Relaxed crystal structures

Rb2CoMnSe4 (C2), relaxed in r2SCAN:
{"group": "C2", "cell": {"a": 7.532, "b": 12.124, "c": 5.647, "beta": 112.11}, "sites": [["Mn", "2a", 0, 0, 0], ["Co", "2b", 0, 0.0033, 0.5], ["Rb", "2a", 0, 0.3629, 0], ["Rb", "2b", 0, 0.6427, 0.5], ["Se", "4c", 0.1911, 0.1124, 0.8403], ["Se", "4c", 0.8064, 0.8919, 0.6428]]}
